Relaxed point defects in SbNbO4 (Pna21)

Each is one defect in a periodic cell, named by the atoms that it adds and removes. Nearby atoms may have rearranged, and its site needn't be the most stable one. Unless it was free, the lattice is the bulk crystal's, which may come from another functional.

Sb in place of one O atom (Nb16O63Sb17, charge +2, atomic moments summing to 0.7 μB), loosely relaxed in r2SCAN:
96
Lattice="-11.1338 0 0 -5.5669 9.8597 0 0 0 -11.9161" pbc="T T T"
O -9.402 5.668 -11.029
O -12.13 6.672 -10.788
O -9.336 0.903 -10.668
O -3.727 0.861 -10.711
O -6.507 1.582 -10.69
O -12.006 1.732 -10.65
O -3.72 5.776 -10.659
O -6.839 6.313 -10.423
O -15.81 8.404 -9.511
O -10.311 8.557 -9.496
O -13.087 8.835 -9.533
O -7.422 8.867 -9.467
O -4.635 3.483 -9.417
O -7.474 3.82 -9.42
O -12.955 3.947 -9.38
Nb -8.582 5.336 -9.306
Nb -3.337 0.016 -9.032
Nb -8.88 0.08 -8.984
Nb -6.068 2.382 -8.987
Nb -3.305 5.001 -8.963
Nb -11.69 7.335 -9
Nb -11.773 2.343 -8.852
O -10.115 3.433 -8.871
Nb -6.066 7.343 -8.923
O -10.46 6.002 -8.585
O -13.396 6.446 -8.166
O -10.73 0.877 -8.129
O -5.071 0.961 -8.107
O -7.801 1.415 -8.1
O -2.343 1.52 -8.135
O -5.059 5.897 -8.096
O -7.852 6.594 -8.066
Sb -9.3 3.859 -7.06
O -9.09 8.987 -7.051
O -6.234 3.249 -7.007
O -3.543 4.109 -6.974
O -11.91 8.242 -7.041
O -6.311 8.244 -7
O -14.695 9.043 -7.016
O -12.041 3.22 -6.834
Sb -5.263 4.746 -6.065
Sb -13.651 7.63 -6.052
Sb -10.787 9.638 -6.123
Sb -16.413 9.688 -6.053
Sb -2.658 2.547 -6.041
Sb -8.049 7.588 -6.023
Sb -7.513 2.116 -5.841
Sb -11.555 4.898 -5.611
O -7.427 3.903 -4.753
O -10.141 8.153 -4.832
O -7.411 9.072 -4.751
O -4.652 3.282 -4.726
O -13.12 4.036 -4.673
O -15.743 8.233 -4.741
O -12.977 9.002 -4.729
O -10.415 3.624 -4.569
O -11.897 6.148 -3.67
O -9.154 1.142 -3.576
O -6.402 6.291 -3.555
O -9.153 5.98 -3.531
O -3.629 1.072 -3.406
O -6.432 1.435 -3.418
O -0.82 1.403 -3.436
O -3.629 6.003 -3.394
Nb -7.788 4.817 -3.1
Nb -10.583 7.449 -3.101
Nb -5.006 2.52 -2.99
Nb -10.565 2.587 -2.961
Nb -5.047 7.462 -3.03
Nb -13.412 9.768 -3.006
Nb -7.737 9.819 -3.016
Nb -13.407 4.875 -2.829
O -11.629 8.827 -2.321
O -8.804 3.437 -2.169
O -8.836 8.327 -2.24
O -14.45 8.41 -2.192
O -6.084 8.848 -2.182
O -3.273 3.431 -2.119
O -11.658 3.919 -2.103
O -6.011 4.006 -2.141
O -10.404 6.573 -1.164
O -13.148 5.84 -1.062
O -7.547 5.824 -1.141
O -7.547 0.782 -1.033
O -1.978 0.848 -1.003
O -10.305 1.632 -1.034
O -4.785 1.673 -1.008
O -4.839 6.587 -0.99
Sb -8.669 7.27 -0.327
Sb -5.901 5.083 -0.205
Sb -5.796 0.209 -0.065
Sb -8.569 2.248 -0.099
Sb -3.042 2.29 -0.082
Sb -0.24 0.262 -0.016
Sb -11.36 5.187 -0.022
Sb -14.216 7.218 -0.017

Sb in place of one O atom (Nb16O63Sb17, charge +4, atomic moments summing to 0.7 μB), loosely relaxed in r2SCAN:
96
Lattice="-11.1338 0 0 -5.5669 9.8597 0 0 0 -11.9161" pbc="T T T"
Sb -5.795 0.206 -11.911
Sb -5.58 5.279 -11.788
O -3.819 0.79 -10.716
O -0.964 1.55 -10.668
O -9.328 5.683 -10.706
O -3.776 5.833 -10.672
O -12.143 6.529 -10.739
O -6.566 1.586 -10.613
O -6.564 6.54 -10.634
Sb -8.966 2.217 -10.413
O -13.185 8.767 -9.551
O -10.342 3.389 -9.518
O -7.801 3.602 -9.516
O -4.798 3.597 -9.497
O -15.881 8.469 -9.474
O -13.079 3.886 -9.415
O -10.395 8.451 -9.434
O -7.565 8.743 -9.414
Nb -11.837 7.33 -9.004
Nb -9.005 9.818 -8.991
Nb -11.915 2.25 -8.904
Nb -6.089 2.411 -8.858
Nb -3.353 4.977 -8.925
Nb -9.074 5.078 -8.867
Nb -6.124 7.364 -8.894
Nb -14.504 9.709 -8.581
O -10.649 0.951 -8.252
O -10.769 5.854 -8.283
O -7.874 1.365 -8.154
O -2.405 1.437 -8.159
O -7.898 6.334 -8.179
O -5.097 1.003 -8.136
O -5.14 5.899 -8.123
O -13.522 6.441 -8.129
O -6.436 3.37 -7.06
O -11.987 3.187 -6.956
O -9.25 4.091 -6.999
O -3.612 4.087 -7.027
O -11.975 8.177 -7.002
O -6.412 8.175 -6.968
O -9.198 8.995 -7.016
O -14.742 8.904 -6.85
Sb -5.357 4.775 -6.098
Sb -2.609 2.657 -5.986
Sb -8.217 7.585 -5.986
Sb -10.939 9.606 -5.986
Sb -8.224 2.747 -5.906
Sb -10.998 4.603 -5.899
Sb -13.596 7.491 -5.914
Sb -5.513 9.571 -5.808
O -4.578 3.331 -4.776
O -7.355 4.183 -4.792
O -7.319 8.986 -4.758
O -10.092 3.26 -4.714
O -12.933 4.06 -4.73
O -10.108 8.221 -4.745
O -12.881 8.967 -4.73
O -15.73 8.237 -4.643
O -6.328 1.342 -3.628
O -9.235 5.979 -3.603
O -3.592 1.003 -3.507
O -9.138 1.07 -3.49
O -0.832 1.377 -3.526
O -12.013 6.347 -3.516
O -3.615 5.977 -3.401
O -6.341 6.378 -3.41
Nb -4.911 2.445 -3.124
Nb -7.73 5.086 -3.125
Nb -13.34 4.822 -2.963
Nb -10.618 7.444 -2.987
Nb -7.782 9.713 -2.965
Nb -13.291 9.829 -3.021
Nb -10.593 2.431 -2.884
Nb -4.855 7.496 -2.886
O -8.752 3.5 -2.253
O -8.759 8.279 -2.259
O -3.246 3.388 -2.2
O -6.164 3.712 -2.226
O -11.567 3.986 -2.222
O -14.306 8.408 -2.164
O -11.55 8.878 -2.192
O -5.999 8.925 -2.162
O -7.407 0.975 -1.165
O -10.458 1.641 -1.081
O -10.313 6.493 -1.09
O -2.05 0.761 -1.048
O -4.791 1.63 -1.034
O -13.114 5.724 -1.041
O -7.495 5.686 -1.045
O -4.703 6.709 -0.946
Sb -7.513 2.961 -0.833
Sb -0.283 0.172 -0.201
Sb -3.082 2.228 -0.091
Sb -11.367 5.063 -0.118
Sb -8.569 7.067 -0.06
Sb -14.007 7.228 -0.012

Sb in place of one O atom (Nb16O63Sb17, charge -2, atomic moments summing to 0.9 μB), loosely relaxed in r2SCAN:
96
Lattice="-11.1338 0 0 -5.5669 9.8597 0 0 0 -11.9161" pbc="T T T"
Sb -0.271 0.293 -11.883
O -3.832 0.89 -10.768
O -9.224 5.813 -10.843
O -12.139 6.666 -10.807
O -6.535 6.701 -10.789
O -9.37 0.867 -10.691
O -6.561 1.62 -10.725
O -12.114 1.741 -10.691
O -3.741 5.747 -10.703
O -10.255 8.445 -9.515
O -13.067 8.896 -9.475
O -7.453 8.978 -9.527
O -4.639 3.443 -9.403
O -10.205 3.454 -9.354
O -13.017 3.984 -9.361
O -15.862 8.468 -9.429
O -7.413 3.879 -9.344
Nb -3.378 0.098 -9.053
Nb -9.043 4.94 -9.132
Nb -11.731 7.378 -9.055
Nb -6.147 2.429 -9.004
Nb -6.281 7.293 -8.952
Nb -14.609 9.847 -8.995
Nb -11.795 2.411 -8.886
Nb -3.38 5.013 -8.922
O -10.721 5.917 -8.364
O -7.973 6.636 -8.366
O -5.175 0.848 -8.161
O -2.399 1.543 -8.19
O -5.181 5.904 -8.222
O -13.496 6.522 -8.172
O -10.687 0.979 -8.095
O -7.883 1.465 -8.099
O -9.123 9.097 -7.056
O -3.562 4.153 -6.979
O -11.924 8.244 -7.041
O -6.349 8.311 -7.014
O -14.685 9.046 -6.975
O -6.098 2.999 -6.911
O -11.968 3.277 -6.927
Sb -8.549 4.656 -6.398
Sb -10.864 9.723 -6.196
Sb -7.777 2.047 -6.141
Sb -13.638 7.544 -6.108
Sb -2.623 2.655 -6.002
Sb -8.099 7.763 -5.974
Sb -16.422 9.698 -6.032
Sb -5.386 4.621 -5.925
Sb -11.276 4.883 -5.888
O -4.384 3.254 -4.757
O -10.097 8.193 -4.827
O -7.371 9.181 -4.753
O -13.037 4.051 -4.7
O -15.778 8.257 -4.719
O -12.996 8.914 -4.705
O -10.505 3.533 -4.532
O -6.741 3.674 -4.25
O -11.848 6.194 -3.554
O -9.162 1.095 -3.481
O -9.054 5.95 -3.465
O -6.348 6.301 -3.52
O -3.657 1.119 -3.407
O -6.342 1.259 -3.377
O -0.825 1.431 -3.385
O -3.572 6.014 -3.444
Nb -5.137 2.631 -3.053
Nb -10.512 7.443 -3.077
Nb -2.239 0.032 -2.979
Nb -10.531 2.57 -2.953
Nb -13.356 4.85 -2.961
Nb -5.01 7.501 -2.991
Nb -13.358 9.733 -3.024
Nb -7.666 4.828 -2.931
O -8.794 8.371 -2.27
O -11.613 8.758 -2.251
O -3.284 3.431 -2.182
O -14.399 8.371 -2.155
O -6.063 8.857 -2.185
O -8.78 3.431 -2.142
O -11.636 3.953 -2.027
O -5.957 4.007 -1.92
O -4.82 1.681 -1.067
O -13.12 5.806 -1.061
O -7.496 5.795 -1.074
O -10.3 6.557 -1.113
O -7.566 0.783 -1.025
O -2.017 0.87 -1.013
O -10.333 1.656 -0.984
O -4.747 6.535 -1.04
Sb -8.555 7.247 -0.154
Sb -5.795 0.233 -0.066
Sb -8.577 2.237 -0.065
Sb -3.104 2.334 -0.146
Sb -11.385 5.161 -0.142
Sb -5.791 5.16 -0.01
Sb -14.18 7.195 -0.037

Sb in place of one Nb atom (Nb15O64Sb17, charge -2), loosely relaxed in r2SCAN:
96
Lattice="-11.1338 0 0 -5.5669 9.8597 0 0 0 -11.9161" pbc="T T T"
Sb -14.016 7.105 -11.865
O -9.476 0.723 -10.951
O -3.799 0.813 -10.717
O -1.027 1.66 -10.729
O -9.377 5.748 -10.729
O -3.774 5.766 -10.653
O -12.117 6.388 -10.735
O -6.608 6.565 -10.679
O -6.621 1.579 -10.629
O -13.041 8.559 -9.769
O -7.485 3.96 -9.454
O -4.757 8.382 -9.545
O -10.247 3.427 -9.429
O -4.734 3.542 -9.358
O -13.076 3.906 -9.398
O -10.268 8.377 -9.408
O -7.507 8.856 -9.389
Nb -3.38 0.089 -8.955
Nb -11.716 2.382 -8.96
Nb -8.943 5.014 -8.974
Nb -11.767 7.348 -9.024
Sb -14.531 9.858 -9.017
Nb -6.203 2.398 -8.912
Nb -3.375 4.964 -8.903
Nb -6.159 7.332 -8.922
O -10.834 0.918 -8.166
O -5.155 0.935 -8.166
O -2.417 1.545 -8.176
O -7.977 6.471 -8.189
O -10.741 5.787 -8.149
O -5.149 5.927 -8.116
O -13.505 6.437 -8.094
O -7.789 1.785 -7.928
O -11.966 8.249 -7.058
O -11.923 3.3 -7.003
O -9.098 4.136 -7.004
O -6.399 8.197 -6.971
O -9.165 9.058 -6.989
O -6.258 3.423 -6.939
O -3.54 4.147 -6.939
O -14.784 8.875 -6.946
Sb -7.991 2.705 -6.07
Sb -10.844 4.776 -6.146
Sb -2.512 2.698 -6.001
Sb -13.645 7.538 -6.031
Sb -8.155 7.632 -5.992
Sb -16.446 9.57 -5.965
Sb -10.929 9.652 -6.044
Sb -5.268 4.791 -5.913
O -10.162 3.334 -4.791
O -7.277 4.247 -4.752
O -10.162 8.215 -4.78
O -12.911 9.028 -4.777
O -4.547 3.317 -4.704
O -12.95 4.104 -4.727
O -15.729 8.17 -4.69
O -7.382 9.024 -4.738
O -9.19 1.03 -3.504
O -3.639 1.025 -3.462
O -6.402 1.448 -3.502
O -0.862 1.444 -3.543
O -9.177 5.993 -3.469
O -3.618 5.947 -3.402
O -11.994 6.384 -3.421
O -6.396 6.388 -3.354
Nb -10.553 2.54 -3.105
Nb -4.994 2.537 -2.979
Nb -13.333 4.826 -2.98
Nb -7.758 4.875 -2.999
Nb -10.558 7.47 -3.007
Nb -13.325 9.793 -3.035
Nb -7.772 9.806 -2.973
Nb -4.958 7.476 -2.911
O -11.521 3.99 -2.26
O -8.763 3.407 -2.246
O -3.19 3.378 -2.18
O -5.984 3.976 -2.201
O -8.76 8.347 -2.198
O -14.301 8.376 -2.224
O -11.525 8.937 -2.236
O -5.97 8.955 -2.23
O -7.535 0.862 -1.083
O -2.014 0.865 -1.074
O -10.395 1.667 -1.127
O -10.339 6.566 -1.051
O -4.803 1.663 -1.014
O -13.095 5.633 -1.01
O -7.557 5.742 -1.011
O -4.74 6.617 -0.964
Sb -8.682 2.227 -0.128
Sb -3.039 2.249 -0.06
Sb -11.307 5.056 -0.108
Sb -8.603 7.173 -0.054
Sb -5.849 0.235 -0.036
Sb -0.207 0.234 -0.031
Sb -5.794 5.194 -0.012

Sb in place of one Nb atom (Nb15O64Sb17, charge -1, atomic moments summing to 0.9 μB), loosely relaxed in r2SCAN:
96
Lattice="-11.1338 0 0 -5.5669 9.8597 0 0 0 -11.9161" pbc="T T T"
O -9.38 0.767 -10.713
O -3.776 0.821 -10.72
O -6.58 1.631 -10.725
O -1.018 1.626 -10.74
O -3.809 5.745 -10.732
O -9.353 5.79 -10.721
O -12.159 6.568 -10.721
O -6.575 6.567 -10.706
O -10.301 3.539 -9.417
O -4.781 3.514 -9.397
O -13.119 3.898 -9.426
O -7.536 3.914 -9.411
O -15.823 8.391 -9.431
O -10.297 8.413 -9.407
O -13.081 8.842 -9.433
O -7.506 8.823 -9.417
Nb -3.369 0.078 -8.963
Nb -11.754 2.438 -8.994
Nb -6.2 2.365 -8.957
Nb -8.966 5.026 -8.969
Nb -11.784 7.387 -8.976
Sb -9.045 0.038 -8.88
Nb -3.411 4.999 -8.944
Nb -6.172 7.321 -8.941
O -10.682 0.936 -8.2
O -5.152 0.946 -8.179
O -7.945 1.51 -8.169
O -2.362 1.507 -8.163
O -10.76 5.896 -8.155
O -5.205 5.87 -8.139
O -13.543 6.453 -8.142
O -7.953 6.47 -8.136
O -6.395 3.247 -6.985
O -11.93 3.302 -6.993
O -9.153 4.137 -6.992
O -3.601 4.096 -6.987
O -11.934 8.212 -6.984
O -6.364 8.215 -6.988
O -14.72 9.049 -6.991
O -9.149 9.046 -6.99
Sb -10.895 4.755 -6.075
Sb -8.151 2.672 -6.036
Sb -2.528 2.688 -6.025
Sb -5.355 4.678 -6.006
Sb -13.674 7.603 -6.026
Sb -8.114 7.613 -6.029
Sb -10.893 9.64 -6.022
Sb -16.51 9.627 -5.946
O -4.576 3.276 -4.751
O -7.362 4.091 -4.756
O -15.689 8.213 -4.759
O -10.129 8.231 -4.753
O -12.916 9.029 -4.755
O -7.315 9.049 -4.771
O -10.153 3.322 -4.747
O -12.943 4.105 -4.745
O -9.165 1.046 -3.475
O -3.592 1.036 -3.479
O -11.941 1.434 -3.472
O -6.386 1.42 -3.468
O -9.162 5.98 -3.46
O -3.589 5.964 -3.468
O -6.38 6.345 -3.469
O -11.953 6.363 -3.455
Nb -4.974 2.527 -2.996
Nb -10.523 2.552 -3.012
Nb -13.319 4.841 -2.995
Nb -7.754 4.847 -3.004
Nb -4.964 7.447 -2.986
Nb -10.536 7.465 -3.005
Nb -13.325 9.781 -3.005
Nb -7.744 9.796 -2.991
O -5.955 8.907 -2.251
O -8.75 3.419 -2.209
O -3.182 3.401 -2.205
O -11.528 3.987 -2.203
O -5.968 3.976 -2.23
O -14.31 8.344 -2.221
O -8.736 8.344 -2.222
O -11.521 8.924 -2.213
O -1.969 0.814 -1.062
O -7.539 0.808 -1.043
O -10.31 1.631 -1.029
O -4.757 1.633 -1.046
O -13.106 5.739 -1.036
O -7.535 5.752 -1.039
O -10.323 6.596 -1.041
O -4.758 6.581 -1.042
Sb -5.802 0.208 -0.074
Sb -2.998 2.231 -0.064
Sb -11.353 5.164 -0.06
Sb -8.562 7.186 -0.069
Sb -0.201 0.219 -0.027
Sb -8.579 2.197 -0.002
Sb -5.786 5.163 -0.038
Sb -14.132 7.156 -0.023
